Relaxed structures: I41md TaAs(101) on P21/m MoTe2(001)

2 cells of TaAs(101) on 2 of MoTe2(001), with [010] along [010]; the film is strained by +4.1% and +1.7% in the plane and −1.6% along its normal. The learned potential PET-MAD placed the film on the substrate, for up to three pairs of terminations. DFT then relaxed up to 6 Å on each side of the interface, with the rest of the substrate held and the rest of the film rigid, and the same atoms of each slab alone.

The interface (16 As, 8 Mo, 16 Ta and 16 Te atoms), relaxed in r2SCAN+rVV10:
56
Lattice="3.4973 0 0 0 12.6615 0 0 0 38.4" pbc="T T F"
Te 2.623 3.628 6.672
Te 2.623 9.959 6.672
Te 0.874 0.441 7.245
Te 0.874 6.771 7.245
Mo 0.876 4.297 8.621
Mo 0.876 10.628 8.621
Mo 2.62 2.01 8.824
Mo 2.62 8.34 8.824
Te 2.616 5.863 10.171
Te 2.616 12.194 10.171
Te 0.874 2.672 10.774
Te 0.874 9.003 10.774
Te 0.87 12.5 13.53
Te 0.87 6.387 13.938
Te 2.618 3.206 14.178
Te 2.618 9.303 14.483
Mo 2.618 11.939 15.507
Mo 0.87 1.561 15.622
Mo 2.618 5.624 15.834
Mo 0.87 7.919 16.139
Te 0.87 3.904 16.954
Te 0.869 10.495 17.085
Te 2.618 0.954 17.602
Te 2.618 6.903 18.315
As 0.869 3.645 19.647
As 2.618 10.228 19.617
Ta 0.869 8.318 20.119
Ta 2.618 1.768 20.227
Ta 2.618 5.2 20.84
Ta 0.869 11.575 20.995
As 2.618 7.63 21.916
As 0.869 1.32 22.032
As 0.869 4.741 22.759
As 2.618 11.044 22.844
Ta 2.618 2.817 23.313
Ta 0.869 9.09 23.276
Ta 2.618 6.195 24.111
Ta 0.87 12.507 24.17
As 0.868 2.291 25.19
As 2.617 8.622 25.19
As 0.87 5.722 26.051
As 2.619 12.053 26.051
Ta 2.619 3.782 26.49
Ta 0.87 10.113 26.49
Ta 0.871 0.842 27.403
Ta 2.62 7.173 27.403
As 0.868 3.315 28.347
As 2.617 9.646 28.347
As 2.62 0.356 29.385
As 0.872 6.687 29.385
Ta 2.619 4.657 29.828
Ta 0.87 10.988 29.828
Ta 0.873 2.054 30.459
Ta 2.622 8.385 30.459
As 0.859 4.168 31.751
As 2.608 10.499 31.751

The strained slab of I41md TaAs(101) alone (16 As and 16 Ta atoms), relaxed in r2SCAN+rVV10:
32
Lattice="3.4973 0 0 0 12.6615 0 0 0 25.6" pbc="T T F"
As 0.868 4.016 6.526
As 2.617 10.347 6.526
Ta 2.617 2.402 7.567
Ta 0.868 8.734 7.567
Ta 2.617 5.033 8.227
Ta 0.869 11.365 8.227
As 0.868 1.272 9.13
As 2.617 7.603 9.129
As 0.869 4.745 10.123
As 2.617 11.076 10.123
Ta 2.617 2.792 10.499
Ta 0.868 9.123 10.499
Ta 2.618 6.245 11.396
Ta 0.869 12.575 11.397
As 0.867 2.333 12.435
As 2.616 8.663 12.435
As 0.869 5.763 13.297
As 2.618 12.094 13.297
Ta 2.618 3.823 13.736
Ta 0.87 10.154 13.736
Ta 0.87 0.884 14.648
Ta 2.619 7.214 14.648
As 0.867 3.357 15.592
As 2.616 9.688 15.592
As 2.62 0.398 16.63
As 0.871 6.728 16.63
Ta 2.618 4.699 17.073
Ta 0.869 11.03 17.073
Ta 0.872 2.096 17.705
Ta 2.621 8.426 17.705
As 0.859 4.209 18.996
As 2.607 10.54 18.996

The interface (16 As, 8 Mo, 16 Ta and 16 Te atoms), relaxed in r2SCAN+rVV10:
56
Lattice="3.4973 0 0 0 12.6615 0 0 0 38.4" pbc="T T F"
Te 0.879 5.041 6.705
Te 0.879 11.372 6.705
Te 2.625 1.897 7.276
Te 2.625 8.228 7.276
Mo 2.627 4.376 8.656
Mo 2.627 10.707 8.656
Mo 0.874 0.332 8.856
Mo 0.874 6.663 8.856
Te 0.875 2.803 10.205
Te 0.875 9.134 10.205
Te 2.623 5.999 10.805
Te 2.623 12.33 10.805
Te 2.625 3.353 13.684
Te 2.658 9.68 13.682
Te 0.863 0.171 14.309
Te 0.923 6.501 14.31
Mo 0.869 4.005 15.629
Mo 0.917 10.335 15.626
Mo 2.604 1.74 15.848
Mo 2.679 8.069 15.849
Te 2.651 5.579 17.168
Te 2.631 11.912 17.161
Te 0.849 2.399 17.787
Te 0.936 8.732 17.784
As 0.108 5.967 20.136
As 1.797 12.295 20.143
As 1.865 2.994 20.902
As 0.037 9.317 20.912
Ta 0.051 1.09 21.461
Ta 1.854 7.412 21.466
Ta 0.083 4.439 22.172
Ta 1.821 10.766 22.174
As 1.826 0.53 23.334
As 0.079 6.859 23.337
As 1.828 3.96 24.141
As 0.077 10.291 24.143
Ta 0.079 2.02 24.65
Ta 1.825 8.351 24.651
Ta 0.079 5.406 25.502
Ta 1.827 11.736 25.502
As 1.825 1.53 26.552
As 0.076 7.86 26.552
As 1.827 5.036 27.42
As 0.078 11.367 27.42
Ta 0.079 3.072 27.792
Ta 1.828 9.403 27.792
Ta 1.827 0.097 28.83
Ta 0.079 6.428 28.83
As 1.827 2.604 29.58
As 0.079 8.935 29.58
As 1.826 5.94 30.877
As 0.077 12.271 30.877
Ta 0.078 3.769 31.094
Ta 1.827 10.1 31.094
Ta 1.82 1.565 31.751
Ta 0.072 7.896 31.751

The strained slab of I41md TaAs(101) alone (16 As and 16 Ta atoms), relaxed in r2SCAN+rVV10:
32
Lattice="3.4973 0 0 0 12.6615 0 0 0 25.6" pbc="T T F"
As 0.077 5.887 7.021
As 1.825 12.218 7.021
As 1.826 2.94 7.733
As 0.077 9.271 7.732
Ta 0.077 1.056 8.335
Ta 1.826 7.387 8.335
Ta 0.077 4.385 9.043
Ta 1.826 10.716 9.043
As 1.826 0.491 10.209
As 0.077 6.822 10.209
As 1.826 3.923 11.022
As 0.077 10.254 11.022
Ta 0.077 1.984 11.533
Ta 1.825 8.315 11.533
Ta 0.078 5.367 12.382
Ta 1.827 11.698 12.382
As 1.824 1.491 13.432
As 0.075 7.822 13.432
As 1.826 4.998 14.3
As 0.078 11.329 14.3
Ta 0.078 3.034 14.672
Ta 1.827 9.365 14.672
Ta 1.827 0.059 15.71
Ta 0.078 6.39 15.71
As 1.827 2.566 16.46
As 0.078 8.897 16.46
As 1.825 5.902 17.757
As 0.076 12.233 17.757
Ta 0.077 3.731 17.975
Ta 1.826 10.061 17.975
Ta 1.82 1.527 18.631
Ta 0.071 7.858 18.631
